Relaxed structures from a DFT study of these cases:
- a 2-atom In cluster on hydroxylated α-Al2O3(0001), with 15.3 bridging OH per nm²
- a single In adatom on hydroxylated α-Al2O3(0001), with 15.3 bridging OH per nm²
- a 3-atom In cluster on hydroxylated α-Al2O3(0001), with 15.3 bridging OH per nm²
- a 4-atom In cluster on hydroxylated α-Al2O3(0001), with 15.3 bridging OH per nm²
- a 5-atom In cluster on hydroxylated α-Al2O3(0001), with 15.3 bridging OH per nm²
- a 6-atom In cluster on hydroxylated α-Al2O3(0001), with 15.3 bridging OH per nm²

They can include metastable forms and reference structures, such as a clean host or a free molecule. Learned potentials proposed many of the starting structures, and made any amorphous part.

A slab (Al49H21In5O84, net moment 1 μB), relaxed in r2SCAN+rVV10 with the first 35 atoms held:
159
Lattice="12.5758 0 0 -6.2879 10.891 0 0 0 26" pbc="T T F"
Al 0.001 0 2
Al 8.085 1.556 2
Al 3.594 3.112 2
Al -0.897 4.668 2
Al 7.187 6.224 2
Al 2.696 7.78 2
Al -1.796 9.336 2
O 11.002 0.59 2.137
O 1.299 1.069 2.137
O 3.871 1.453 2.137
O 6.511 2.146 2.137
O 9.383 2.625 2.137
O -0.621 3.009 2.137
O 2.019 3.702 2.137
O 4.892 4.181 2.137
O 7.464 4.565 2.137
O -2.472 5.258 2.137
O 0.401 5.737 2.137
O 2.972 6.121 2.137
O 5.612 6.814 2.137
O -4.091 7.293 2.137
O -1.519 7.677 2.137
O 1.121 8.369 2.137
O 3.994 8.848 2.137
O 6.565 9.233 2.137
O -3.37 9.925 2.137
O -0.498 10.404 2.137
O 2.074 10.788 2.137
Al 5.39 1.038 3.002
Al 0.899 2.594 3.002
Al 8.984 4.149 3.002
Al 4.492 5.705 3.002
Al 0.001 7.261 3.002
Al -4.49 8.817 3.002
Al 3.594 10.373 3.002
Al 2.696 0.518 3.279
Al 10.781 2.074 3.277
Al 6.288 3.632 3.279
Al 1.798 5.188 3.278
Al -2.695 6.744 3.278
Al 5.391 8.298 3.279
Al 0.899 9.854 3.279
O 4.277 0.064 4.281
O 6.789 0.563 4.281
O 9.599 0.934 4.281
O -0.215 1.618 4.279
O 2.298 2.115 4.276
O 5.108 2.487 4.281
O 7.867 3.176 4.282
O 10.38 3.67 4.277
O 0.613 4.043 4.274
O 3.377 4.732 4.277
O 5.892 5.227 4.277
O 8.695 5.599 4.281
O -1.115 6.29 4.275
O 1.4 6.785 4.276
O 4.207 7.157 4.278
O 6.972 7.845 4.279
O -3.091 8.338 4.279
O -0.285 8.713 4.279
O 2.48 9.401 4.28
O 4.993 9.896 4.279
O -4.774 10.268 4.278
Al 8.087 1.555 5.15
Al -0.896 4.669 5.143
Al 3.594 3.11 5.152
Al 7.184 6.224 5.156
Al 2.696 7.778 5.155
Al -1.795 9.335 5.158
Al -6.284 10.888 5.151
Al 5.387 1.039 5.615
Al 0.898 2.59 5.607
Al 8.978 4.154 5.609
Al 4.489 5.707 5.61
Al -0.002 7.264 5.609
Al -4.49 8.815 5.613
Al 3.594 10.371 5.611
O 8.361 0.12 6.464
O 11.189 0.477 6.478
O 1.112 0.961 6.47
O 3.867 1.675 6.463
O 6.695 2.034 6.494
O 9.19 2.521 6.467
O -0.62 3.223 6.458
O 2.199 3.587 6.464
O 4.701 4.073 6.458
O 7.461 4.779 6.48
O -2.287 5.15 6.458
O 0.214 5.632 6.454
O 2.973 6.346 6.465
O 5.798 6.702 6.463
O 8.299 7.183 6.471
O -1.517 7.899 6.469
O 1.305 8.258 6.467
O 3.808 8.745 6.469
O 6.564 9.451 6.462
O -3.184 9.809 6.47
O -0.68 10.303 6.472
Al 2.702 0.514 7.401
Al 10.778 2.074 7.386
Al 6.269 3.634 7.395
Al 1.799 5.186 7.388
Al -2.691 6.741 7.399
Al 5.39 8.29 7.394
Al 0.898 9.85 7.392
Al 12.568 0.003 7.716
Al 8.078 1.558 7.715
Al 3.564 3.129 7.72
Al -0.916 4.685 7.699
Al 7.173 6.244 7.732
Al 2.671 7.796 7.728
Al -1.816 9.354 7.733
O 6.967 0.452 8.648
O 9.62 1.104 8.565
O -0.393 1.543 8.646
O 2.434 2.001 8.598
H 0.365 2.162 8.627
O 5.11 2.664 8.568
O -2.052 3.557 8.563
H 8.464 3.726 8.611
O 0.618 4.215 8.557
O 3.164 4.652 8.617
O 6.015 5.121 8.57
H 3.907 5.279 8.645
O 8.713 5.759 8.572
O -1.309 6.199 8.63
O 1.535 6.667 8.597
O 4.211 7.328 8.575
O 6.762 7.762 8.629
O -2.944 8.217 8.607
O -0.271 8.886 8.572
O 2.275 9.324 8.626
O 5.148 9.782 8.616
O -4.761 10.43 8.569
O -2.221 10.875 8.63
H 4.812 0.604 8.684
O 7.707 3.105 8.665
H -0.558 6.819 8.652
H 7.515 8.377 8.666
H 3.037 9.928 8.658
H 7.407 0.094 9.426
H -1.706 3.341 9.443
H 0.715 4.58 9.445
H 5.534 9.487 9.447
H 9.746 1.338 9.495
H 2.75 1.746 9.471
H 5.19 2.903 9.501
H 6.153 4.959 9.508
H 8.891 5.954 9.495
H 1.855 6.413 9.469
H 4.354 7.592 9.485
H -2.606 7.959 9.469
H -0.114 9.113 9.489
H -4.591 10.644 9.489
In 7.276 2.949 11.095
In -0.505 1.14 11.22
In -0.892 5.468 11.71
In 1.227 3.423 11.771
In 10.097 3.126 11.904

A slab (Al49H21In5O84, net moment 1 μB), relaxed in r2SCAN+rVV10 with the first 35 atoms held:
159
Lattice="12.5758 0 0 -6.2879 10.891 0 0 0 26" pbc="T T F"
Al 0.001 0 2
Al 8.085 1.556 2
Al 3.594 3.112 2
Al -0.897 4.668 2
Al 7.187 6.224 2
Al 2.696 7.78 2
Al -1.796 9.336 2
O 11.002 0.59 2.137
O 1.299 1.069 2.137
O 3.871 1.453 2.137
O 6.511 2.146 2.137
O 9.383 2.625 2.137
O -0.621 3.009 2.137
O 2.019 3.702 2.137
O 4.892 4.181 2.137
O 7.464 4.565 2.137
O -2.472 5.258 2.137
O 0.401 5.737 2.137
O 2.972 6.121 2.137
O 5.612 6.814 2.137
O -4.091 7.293 2.137
O -1.519 7.677 2.137
O 1.121 8.369 2.137
O 3.994 8.848 2.137
O 6.565 9.233 2.137
O -3.37 9.925 2.137
O -0.498 10.404 2.137
O 2.074 10.788 2.137
Al 5.39 1.038 3.002
Al 0.899 2.594 3.002
Al 8.984 4.149 3.002
Al 4.492 5.705 3.002
Al 0.001 7.261 3.002
Al -4.49 8.817 3.002
Al 3.594 10.373 3.002
Al 2.696 0.52 3.278
Al 10.779 2.075 3.278
Al 6.289 3.632 3.279
Al 1.798 5.187 3.279
Al -2.694 6.742 3.278
Al 5.39 8.297 3.279
Al 0.9 9.854 3.278
O 4.276 0.063 4.28
O 6.788 0.559 4.277
O 9.597 0.932 4.278
O -0.217 1.62 4.279
O 2.298 2.115 4.278
O 5.103 2.486 4.278
O 7.868 3.176 4.277
O 10.383 3.671 4.275
O 0.612 4.043 4.279
O 3.377 4.732 4.279
O 5.891 5.228 4.278
O 8.697 5.601 4.276
O -1.112 6.288 4.277
O 1.401 6.783 4.277
O 4.208 7.157 4.279
O 6.971 7.844 4.28
O -3.092 8.341 4.277
O -0.282 8.713 4.277
O 2.481 9.399 4.28
O 4.993 9.897 4.279
O -4.774 10.268 4.28
Al 0.001 0 5.146
Al -1.792 9.331 5.145
Al 8.085 1.556 5.151
Al 3.594 3.112 5.155
Al -0.9 4.668 5.153
Al 7.186 6.222 5.156
Al 2.698 7.778 5.157
Al 5.387 1.037 5.609
Al 0.895 2.598 5.607
Al 8.978 4.151 5.609
Al 4.49 5.704 5.613
Al 0.004 7.258 5.609
Al -4.492 8.816 5.611
Al 3.59 10.373 5.613
O 8.361 0.12 6.466
O 11.182 0.48 6.485
O 1.105 0.964 6.462
O 3.868 1.665 6.47
O 6.69 2.032 6.466
O 9.192 2.518 6.456
O -0.621 3.225 6.473
O 2.203 3.589 6.464
O 4.705 4.072 6.467
O 7.463 4.789 6.466
O -2.286 5.146 6.457
O 0.217 5.628 6.466
O 2.975 6.344 6.468
O 5.796 6.701 6.471
O 8.299 7.189 6.466
O -1.52 7.896 6.452
O 1.309 8.254 6.468
O 3.81 8.746 6.471
O 6.561 9.453 6.462
O -3.185 9.816 6.481
O -0.683 10.297 6.471
Al 2.683 0.521 7.389
Al 10.764 2.079 7.392
Al 6.288 3.629 7.401
Al 1.802 5.183 7.397
Al -2.693 6.733 7.388
Al 5.387 8.293 7.399
Al 0.911 9.851 7.398
Al 12.561 0.001 7.707
Al 8.056 1.574 7.717
Al 3.575 3.132 7.725
Al -0.916 4.686 7.722
Al 7.167 6.24 7.728
Al 2.677 7.797 7.73
Al -1.799 9.334 7.703
O 6.928 0.444 8.603
H 4.861 0.614 8.607
O 9.598 1.117 8.584
O -0.384 1.545 8.644
O 2.432 2 8.576
H 0.367 2.171 8.598
O 5.111 2.646 8.566
O 7.661 3.097 8.621
O 10.509 3.564 8.571
H 8.408 3.719 8.642
O 0.62 4.207 8.577
O 3.17 4.649 8.627
O 6.035 5.113 8.608
O 8.708 5.775 8.572
O -1.32 6.205 8.619
O 1.548 6.665 8.612
O 4.219 7.332 8.579
O 6.777 7.775 8.621
O -2.927 8.225 8.6
H 7.526 8.395 8.611
O -0.265 8.868 8.553
O 2.274 9.319 8.63
O 5.155 9.788 8.629
O -4.761 10.443 8.568
H 3.926 5.26 8.666
H -0.566 6.818 8.652
H 3.025 9.934 8.682
O -2.177 10.876 8.651
H -2.544 7.934 9.438
H 7.279 0.179 9.457
H 9.662 1.458 9.484
H 2.71 1.797 9.48
H 5.256 2.846 9.493
H -1.86 3.378 9.495
H 0.768 4.484 9.483
H 6.388 4.843 9.46
H 8.871 6.021 9.486
H 1.928 6.393 9.452
H 4.377 7.585 9.49
H -0.078 9.016 9.482
H 5.548 9.498 9.461
H -4.709 10.709 9.5
In -2.288 10.551 11.092
In -0.821 1.464 11.154
In -4.279 8.418 11.609
In 2.245 1.659 12.17
In -5.803 10.428 12.918

A slab (Al49H21In5O84, net moment 1 μB), relaxed in r2SCAN+rVV10 with the first 35 atoms held:
159
Lattice="12.5758 0 0 -6.2879 10.891 0 0 0 26" pbc="T T F"
Al 0.001 0 2
Al 8.085 1.556 2
Al 3.594 3.112 2
Al -0.897 4.668 2
Al 7.187 6.224 2
Al 2.696 7.78 2
Al -1.796 9.336 2
O 11.002 0.59 2.137
O 1.299 1.069 2.137
O 3.871 1.453 2.137
O 6.511 2.146 2.137
O 9.383 2.625 2.137
O -0.621 3.009 2.137
O 2.019 3.702 2.137
O 4.892 4.181 2.137
O 7.464 4.565 2.137
O -2.472 5.258 2.137
O 0.401 5.737 2.137
O 2.972 6.121 2.137
O 5.612 6.814 2.137
O -4.091 7.293 2.137
O -1.519 7.677 2.137
O 1.121 8.369 2.137
O 3.994 8.848 2.137
O 6.565 9.233 2.137
O -3.37 9.925 2.137
O -0.498 10.404 2.137
O 2.074 10.788 2.137
Al 5.39 1.038 3.002
Al 0.899 2.594 3.002
Al 8.984 4.149 3.002
Al 4.492 5.705 3.002
Al 0.001 7.261 3.002
Al -4.49 8.817 3.002
Al 3.594 10.373 3.002
Al 2.695 0.519 3.279
Al 10.781 2.075 3.279
Al 6.288 3.631 3.277
Al 1.796 5.186 3.279
Al -2.694 6.743 3.28
Al 5.392 8.298 3.277
Al 0.898 9.854 3.278
O 4.276 0.065 4.279
O 6.79 0.562 4.278
O 9.596 0.932 4.278
O -0.216 1.62 4.28
O 2.298 2.115 4.276
O 5.105 2.489 4.278
O 7.868 3.176 4.279
O 10.382 3.671 4.279
O 0.612 4.045 4.278
O 3.377 4.733 4.277
O 5.893 5.227 4.275
O 8.698 5.599 4.279
O -1.114 6.288 4.282
O 1.398 6.786 4.28
O 4.207 7.157 4.277
O 6.973 7.843 4.277
O -3.09 8.338 4.277
O -0.282 8.713 4.281
O 2.478 9.399 4.279
O 4.992 9.895 4.277
O -4.775 10.267 4.276
Al 8.085 1.557 5.145
Al 2.697 7.778 5.147
Al 3.592 3.111 5.151
Al -0.897 4.667 5.159
Al 7.188 6.223 5.153
Al -1.796 9.335 5.155
Al -6.284 10.889 5.154
Al 5.385 1.042 5.61
Al 0.894 2.592 5.612
Al 8.983 4.15 5.61
Al 4.492 5.705 5.606
Al -0.003 7.262 5.615
Al -4.49 8.815 5.611
Al 3.595 10.373 5.606
O 8.358 0.109 6.464
O 11.185 0.475 6.469
O 1.114 0.962 6.465
O 3.871 1.677 6.468
O 6.693 2.041 6.475
O 9.196 2.517 6.467
O -0.622 3.231 6.468
O 2.2 3.588 6.465
O 4.701 4.075 6.459
O 7.464 4.78 6.472
O -2.288 5.141 6.473
O 0.215 5.634 6.471
O 2.971 6.342 6.46
O 5.801 6.701 6.455
O 8.303 7.184 6.466
O -1.517 7.9 6.469
O 1.306 8.262 6.487
O 3.805 8.742 6.467
O 6.566 9.454 6.457
O -3.187 9.81 6.47
O -0.688 10.301 6.461
Al 2.696 0.515 7.399
Al 10.788 2.07 7.403
Al 6.276 3.635 7.393
Al 1.794 5.182 7.393
Al -2.689 6.739 7.401
Al 5.402 8.292 7.384
Al 0.877 9.858 7.386
Al 12.561 0.016 7.723
Al 8.075 1.564 7.703
Al 3.564 3.128 7.717
Al -0.92 4.684 7.734
Al 7.172 6.243 7.723
Al 2.69 7.78 7.708
Al -1.82 9.352 7.728
O 6.931 0.456 8.578
O 9.605 1.091 8.559
O -0.422 1.532 8.631
O 2.441 2 8.607
O 5.105 2.681 8.596
O 7.694 3.095 8.644
O 10.524 3.55 8.61
H 8.443 3.724 8.614
O 0.625 4.218 8.572
O 3.172 4.656 8.617
O 6.024 5.12 8.578
H 3.925 5.272 8.633
O 8.706 5.76 8.574
O -1.321 6.206 8.632
O 1.563 6.68 8.623
O 4.226 7.32 8.559
O 6.766 7.762 8.62
O -2.943 8.22 8.612
O -0.27 8.901 8.584
O 2.327 9.338 8.642
O 5.137 9.773 8.587
H 3.078 9.965 8.565
O -4.766 10.43 8.568
O -2.218 10.877 8.627
H 4.821 0.601 8.663
H 0.332 2.144 8.675
H -0.57 6.821 8.678
H 7.515 8.381 8.664
H 1.951 6.369 9.447
H 5.484 9.476 9.437
H 7.238 0.239 9.471
H 9.692 1.318 9.492
H 2.813 1.727 9.45
H 5.16 3.062 9.479
H -1.715 3.274 9.467
H 0.785 4.445 9.489
H 6.272 4.934 9.493
H 8.858 6.014 9.486
H 4.418 7.517 9.479
H -2.572 7.957 9.459
H -0.179 9.181 9.504
H -4.614 10.658 9.486
In 2.325 9.117 11.057
In 7.323 3.106 11.209
In 4.67 10.756 11.754
In 6.733 0.093 12.148
In 9.061 1.585 12.975

A slab (Al49H21In5O84, net moment 1 μB), relaxed in r2SCAN+rVV10 with the first 35 atoms held:
159
Lattice="12.5758 0 0 -6.2879 10.891 0 0 0 26" pbc="T T F"
Al 0.001 0 2
Al 8.085 1.556 2
Al 3.594 3.112 2
Al -0.897 4.668 2
Al 7.187 6.224 2
Al 2.696 7.78 2
Al -1.796 9.336 2
O 11.002 0.59 2.137
O 1.299 1.069 2.137
O 3.871 1.453 2.137
O 6.511 2.146 2.137
O 9.383 2.625 2.137
O -0.621 3.009 2.137
O 2.019 3.702 2.137
O 4.892 4.181 2.137
O 7.464 4.565 2.137
O -2.472 5.258 2.137
O 0.401 5.737 2.137
O 2.972 6.121 2.137
O 5.612 6.814 2.137
O -4.091 7.293 2.137
O -1.519 7.677 2.137
O 1.121 8.369 2.137
O 3.994 8.848 2.137
O 6.565 9.233 2.137
O -3.37 9.925 2.137
O -0.498 10.404 2.137
O 2.074 10.788 2.137
Al 5.39 1.038 3.002
Al 0.899 2.594 3.002
Al 8.984 4.149 3.002
Al 4.492 5.705 3.002
Al 0.001 7.261 3.002
Al -4.49 8.817 3.002
Al 3.594 10.373 3.002
Al 2.696 0.518 3.28
Al 10.779 2.075 3.283
Al 6.29 3.629 3.28
Al 1.796 5.187 3.281
Al -2.693 6.742 3.281
Al 5.39 8.301 3.281
Al 0.899 9.855 3.281
O 4.278 0.061 4.279
O 6.79 0.558 4.277
O 9.596 0.934 4.279
O -0.215 1.623 4.279
O 2.297 2.116 4.275
O 5.106 2.489 4.276
O 7.866 3.181 4.283
O 10.38 3.671 4.278
O 0.615 4.044 4.279
O 3.376 4.734 4.28
O 5.888 5.229 4.283
O 8.696 5.6 4.28
O -1.113 6.287 4.279
O 1.404 6.781 4.281
O 4.206 7.155 4.282
O 6.968 7.845 4.281
O -3.091 8.336 4.276
O -0.28 8.709 4.278
O 2.481 9.403 4.281
O 4.992 9.894 4.279
O -4.773 10.268 4.276
Al 3.594 3.108 5.141
Al 7.187 6.226 5.149
Al 0.001 0.002 5.151
Al 8.085 1.555 5.157
Al -0.899 4.666 5.153
Al 2.696 7.785 5.152
Al -1.79 9.329 5.152
Al 5.391 1.027 5.611
Al 0.891 2.594 5.612
Al 8.977 4.152 5.616
Al 4.49 5.706 5.604
Al 0.003 7.259 5.614
Al -4.488 8.818 5.608
Al 3.592 10.381 5.618
O 3.858 1.659 6.447
O 8.361 0.122 6.471
O 11.189 0.489 6.461
O 1.117 0.965 6.465
O 6.693 2.034 6.458
O 9.19 2.525 6.469
O -0.626 3.234 6.463
O 2.2 3.585 6.474
O 4.692 4.072 6.464
O 7.445 4.797 6.47
O -2.291 5.146 6.466
O 0.216 5.627 6.462
O 2.983 6.329 6.485
O 5.782 6.718 6.481
O 8.301 7.184 6.46
O -1.516 7.894 6.464
O 1.318 8.253 6.466
O 3.813 8.741 6.47
O 6.574 9.469 6.454
O -3.181 9.803 6.462
O -0.675 10.29 6.466
Al 2.694 0.486 7.389
Al 10.773 2.079 7.4
Al 6.278 3.625 7.378
Al 1.79 5.18 7.394
Al -2.688 6.736 7.398
Al 5.412 8.351 7.385
Al 0.912 9.848 7.404
Al -0.01 0.044 7.727
Al 8.056 1.589 7.734
Al 3.555 3.063 7.698
Al -0.917 4.684 7.726
Al 7.18 6.262 7.714
Al 2.691 7.785 7.72
Al -1.806 9.34 7.724
O 5.113 2.663 8.525
O 6.933 0.446 8.603
H 4.842 0.576 8.635
O 9.594 1.118 8.576
O -0.423 1.557 8.621
O 2.452 1.962 8.62
H 0.313 2.19 8.65
O 7.63 3.127 8.611
O -2.048 3.565 8.607
O 0.632 4.221 8.573
H 4.073 5.004 8.593
O 5.943 5.186 8.585
O 8.691 5.761 8.57
O -1.321 6.205 8.621
H 4.67 6.527 8.645
O 1.564 6.658 8.584
O 6.767 7.776 8.614
O -2.945 8.218 8.598
O -0.265 8.873 8.573
O 2.295 9.3 8.632
O 5.127 9.813 8.567
O -4.769 10.425 8.568
O -2.208 10.864 8.613
H 8.378 3.745 8.663
O 3.197 4.593 8.653
H -0.578 6.831 8.652
O 4.244 7.4 8.662
H 7.51 8.402 8.676
H 3.037 9.93 8.657
H 2.892 1.662 9.429
H 7.24 0.225 9.485
H 9.771 1.335 9.492
H 5.266 2.741 9.474
H -1.699 3.309 9.466
H 0.746 4.464 9.501
H 6.174 4.928 9.489
H 8.858 5.975 9.489
H 1.77 6.455 9.506
H -2.609 7.965 9.461
H -0.112 9.112 9.488
H 5.38 9.574 9.466
H -4.614 10.67 9.484
In 4.279 7.71 11.081
In 3.17 4.84 11.208
In 1.435 2.558 11.628
In 5.606 3.542 12.142
In 3.973 1.242 12.173

A slab (Al49H21In5O84, net moment 1 μB), relaxed in r2SCAN+rVV10 with the first 35 atoms held:
159
Lattice="12.5758 0 0 -6.2879 10.891 0 0 0 26" pbc="T T F"
Al 0.001 0 2
Al 8.085 1.556 2
Al 3.594 3.112 2
Al -0.897 4.668 2
Al 7.187 6.224 2
Al 2.696 7.78 2
Al -1.796 9.336 2
O 11.002 0.59 2.137
O 1.299 1.069 2.137
O 3.871 1.453 2.137
O 6.511 2.146 2.137
O 9.383 2.625 2.137
O -0.621 3.009 2.137
O 2.019 3.702 2.137
O 4.892 4.181 2.137
O 7.464 4.565 2.137
O -2.472 5.258 2.137
O 0.401 5.737 2.137
O 2.972 6.121 2.137
O 5.612 6.814 2.137
O -4.091 7.293 2.137
O -1.519 7.677 2.137
O 1.121 8.369 2.137
O 3.994 8.848 2.137
O 6.565 9.233 2.137
O -3.37 9.925 2.137
O -0.498 10.404 2.137
O 2.074 10.788 2.137
Al 5.39 1.038 3.002
Al 0.899 2.594 3.002
Al 8.984 4.149 3.002
Al 4.492 5.705 3.002
Al 0.001 7.261 3.002
Al -4.49 8.817 3.002
Al 3.594 10.373 3.002
Al 2.696 0.52 3.28
Al 10.78 2.074 3.28
Al 6.289 3.63 3.282
Al 1.799 5.187 3.28
Al -2.694 6.743 3.279
Al 5.389 8.299 3.28
Al 0.899 9.855 3.28
O 4.277 0.066 4.278
O 6.788 0.559 4.279
O 9.595 0.934 4.278
O -0.216 1.623 4.275
O 2.299 2.115 4.276
O 5.107 2.488 4.28
O 7.87 3.178 4.282
O 10.381 3.674 4.28
O 0.616 4.045 4.278
O 3.38 4.733 4.28
O 5.891 5.228 4.281
O 8.702 5.6 4.283
O -1.114 6.287 4.281
O 1.398 6.782 4.279
O 4.209 7.155 4.28
O 6.97 7.844 4.28
O -3.093 8.337 4.277
O -0.284 8.71 4.278
O 2.478 9.4 4.28
O 4.991 9.894 4.275
O -4.777 10.266 4.277
Al 12.573 0.001 5.147
Al -0.894 4.665 5.145
Al 7.187 6.223 5.149
Al -1.796 9.334 5.145
Al 8.085 1.555 5.156
Al 3.596 3.111 5.155
Al 2.698 7.778 5.153
Al 5.39 1.038 5.614
Al 0.901 2.592 5.609
Al 8.98 4.149 5.614
Al 4.49 5.704 5.616
Al 0.001 7.261 5.608
Al -4.497 8.822 5.608
Al 3.588 10.373 5.611
O 8.36 0.123 6.466
O 11.186 0.482 6.455
O 1.109 0.96 6.453
O 3.87 1.672 6.467
O 6.696 2.034 6.47
O 9.198 2.524 6.47
O -0.626 3.231 6.454
O 2.21 3.59 6.459
O 4.709 4.074 6.47
O 7.461 4.789 6.466
O -2.286 5.147 6.487
O 0.213 5.63 6.471
O 2.971 6.343 6.466
O 5.796 6.704 6.482
O 8.291 7.188 6.463
O -1.519 7.888 6.462
O 1.302 8.255 6.469
O 3.802 8.739 6.46
O 6.557 9.448 6.464
O -3.179 9.816 6.454
O -0.682 10.295 6.467
Al 2.692 0.517 7.383
Al 10.779 2.068 7.384
Al 6.287 3.626 7.401
Al 1.81 5.181 7.393
Al -2.708 6.745 7.381
Al 5.375 8.3 7.397
Al 0.904 9.852 7.398
Al 12.552 0.016 7.714
Al 8.062 1.575 7.731
Al 3.572 3.125 7.731
Al -0.9 4.667 7.706
Al 7.17 6.228 7.715
Al 2.67 7.796 7.725
Al -1.808 9.354 7.707
O 0.638 4.202 8.545
O -4.764 10.421 8.532
O 6.933 0.441 8.608
O 9.608 1.112 8.57
O -0.418 1.538 8.616
O 2.427 1.996 8.584
H 0.348 2.138 8.637
O 5.112 2.653 8.572
O 7.659 3.097 8.629
O -2.015 3.563 8.638
O 3.172 4.649 8.627
O 6.047 5.119 8.619
O 8.716 5.78 8.579
O 1.544 6.664 8.609
H -0.527 6.849 8.594
O 4.213 7.335 8.581
O 6.795 7.772 8.646
O -2.95 8.226 8.558
H 7.538 8.407 8.605
O -0.279 8.87 8.568
O 2.272 9.32 8.622
O 5.118 9.787 8.571
H 3.025 9.935 8.644
O -2.22 10.864 8.638
H 4.811 0.602 8.669
H 8.407 3.714 8.678
H 3.927 5.259 8.674
O -1.275 6.218 8.652
H -1.578 3.214 9.422
H -2.634 8.009 9.446
H 7.288 0.17 9.458
H 9.769 1.347 9.484
H 2.68 1.767 9.485
H 5.268 2.874 9.491
H 0.814 4.343 9.478
H 6.417 4.836 9.461
H 8.778 6.078 9.497
H 1.908 6.378 9.452
H 4.315 7.615 9.495
H -0.149 9.105 9.488
H 5.323 9.614 9.498
H -4.589 10.64 9.454
In -1.213 5.724 11.063
In 6.557 7.676 11.227
In -2.703 10.559 11.58
In -3.236 7.773 11.862
In -5.622 10.518 11.902

A slab (Al49H21In5O84, net moment 1 μB), relaxed in r2SCAN+rVV10 with the first 35 atoms held:
159
Lattice="12.5758 0 0 -6.2879 10.891 0 0 0 26" pbc="T T F"
Al 0.001 0 2
Al 8.085 1.556 2
Al 3.594 3.112 2
Al -0.897 4.668 2
Al 7.187 6.224 2
Al 2.696 7.78 2
Al -1.796 9.336 2
O 11.002 0.59 2.137
O 1.299 1.069 2.137
O 3.871 1.453 2.137
O 6.511 2.146 2.137
O 9.383 2.625 2.137
O -0.621 3.009 2.137
O 2.019 3.702 2.137
O 4.892 4.181 2.137
O 7.464 4.565 2.137
O -2.472 5.258 2.137
O 0.401 5.737 2.137
O 2.972 6.121 2.137
O 5.612 6.814 2.137
O -4.091 7.293 2.137
O -1.519 7.677 2.137
O 1.121 8.369 2.137
O 3.994 8.848 2.137
O 6.565 9.233 2.137
O -3.37 9.925 2.137
O -0.498 10.404 2.137
O 2.074 10.788 2.137
Al 5.39 1.038 3.002
Al 0.899 2.594 3.002
Al 8.984 4.149 3.002
Al 4.492 5.705 3.002
Al 0.001 7.261 3.002
Al -4.49 8.817 3.002
Al 3.594 10.373 3.002
Al 2.694 0.522 3.28
Al 10.78 2.075 3.281
Al 6.289 3.631 3.282
Al 1.797 5.188 3.282
Al -2.694 6.74 3.28
Al 5.389 8.298 3.281
Al 0.901 9.854 3.281
O 4.274 0.066 4.281
O 6.788 0.557 4.279
O 9.598 0.93 4.277
O -0.215 1.624 4.277
O 2.299 2.115 4.279
O 5.106 2.488 4.28
O 7.869 3.174 4.281
O 10.381 3.67 4.277
O 0.614 4.047 4.278
O 3.38 4.734 4.28
O 5.891 5.226 4.279
O 8.697 5.601 4.278
O -1.116 6.291 4.282
O 1.398 6.782 4.279
O 4.209 7.155 4.28
O 6.97 7.846 4.282
O -3.095 8.343 4.282
O -0.284 8.713 4.278
O 2.481 9.399 4.28
O 4.997 9.891 4.279
O -4.776 10.268 4.281
Al -0.002 0.006 5.146
Al 7.186 6.222 5.148
Al -1.793 9.337 5.138
Al 8.089 1.549 5.156
Al 3.594 3.114 5.154
Al -0.899 4.667 5.155
Al 2.697 7.776 5.155
Al 5.393 1.04 5.607
Al 0.895 2.606 5.612
Al 8.98 4.14 5.612
Al 4.487 5.703 5.616
Al -0.001 7.26 5.615
Al -4.493 8.819 5.606
Al 3.594 10.368 5.615
O 8.362 0.114 6.465
O 11.196 0.476 6.455
O 1.111 0.964 6.458
O 3.876 1.678 6.465
O 6.699 2.024 6.467
O 9.201 2.511 6.465
O -0.623 3.236 6.463
O 2.208 3.6 6.459
O 4.712 4.072 6.469
O 7.457 4.775 6.462
O -2.294 5.143 6.46
O 0.21 5.633 6.467
O 2.972 6.344 6.468
O 5.796 6.696 6.477
O 8.288 7.184 6.465
O -1.539 7.904 6.456
O 1.305 8.257 6.466
O 3.813 8.736 6.464
O 6.578 9.445 6.482
O -3.196 9.837 6.485
O -0.685 10.297 6.467
Al 2.687 0.571 7.376
Al 10.787 2.071 7.392
Al 6.292 3.603 7.402
Al 1.794 5.19 7.402
Al -2.708 6.73 7.379
Al 5.391 8.292 7.401
Al 0.91 9.844 7.403
Al 12.566 0.007 7.713
Al 8.075 1.563 7.731
Al 3.581 3.155 7.732
Al -0.927 4.698 7.732
Al 7.15 6.181 7.715
Al 2.684 7.795 7.73
Al -1.797 9.345 7.688
O 6.93 0.438 8.599
H 4.867 0.627 8.602
O 9.619 1.09 8.565
O -0.403 1.535 8.606
O 2.43 2.032 8.555
H 0.337 2.167 8.624
O 5.111 2.633 8.567
O 7.666 3.082 8.625
O -2.049 3.555 8.601
O 0.613 4.225 8.571
O 3.167 4.663 8.63
O 6.027 5.082 8.613
O 8.705 5.783 8.563
O -1.351 6.235 8.602
O 1.544 6.677 8.603
O 4.231 7.331 8.585
O 6.798 7.724 8.646
H 7.669 8.14 8.554
O -3.028 8.297 8.569
O -0.288 8.869 8.557
O 2.275 9.316 8.623
O 5.151 9.774 8.574
O -2.173 10.888 8.638
H 8.42 3.693 8.664
H 3.911 5.287 8.676
H -0.603 6.853 8.657
H 3.017 9.943 8.651
O -4.745 10.556 8.666
H -4.353 9.676 8.753
H 7.236 0.176 9.471
H 9.797 1.29 9.485
H 2.578 1.818 9.484
H 5.27 2.838 9.489
H -1.718 3.307 9.467
H 0.789 4.419 9.492
H 6.374 4.831 9.473
H 8.882 5.966 9.491
H 1.872 6.419 9.467
H 4.368 7.587 9.501
H -2.775 8.055 9.479
H -0.142 8.999 9.497
H 5.351 9.62 9.509
In -2.408 10.63 11.01
In 0.799 0.142 11.2
In 6.993 8.021 11.348
In -2.806 7.96 12.199
In -3.588 10.753 13.611
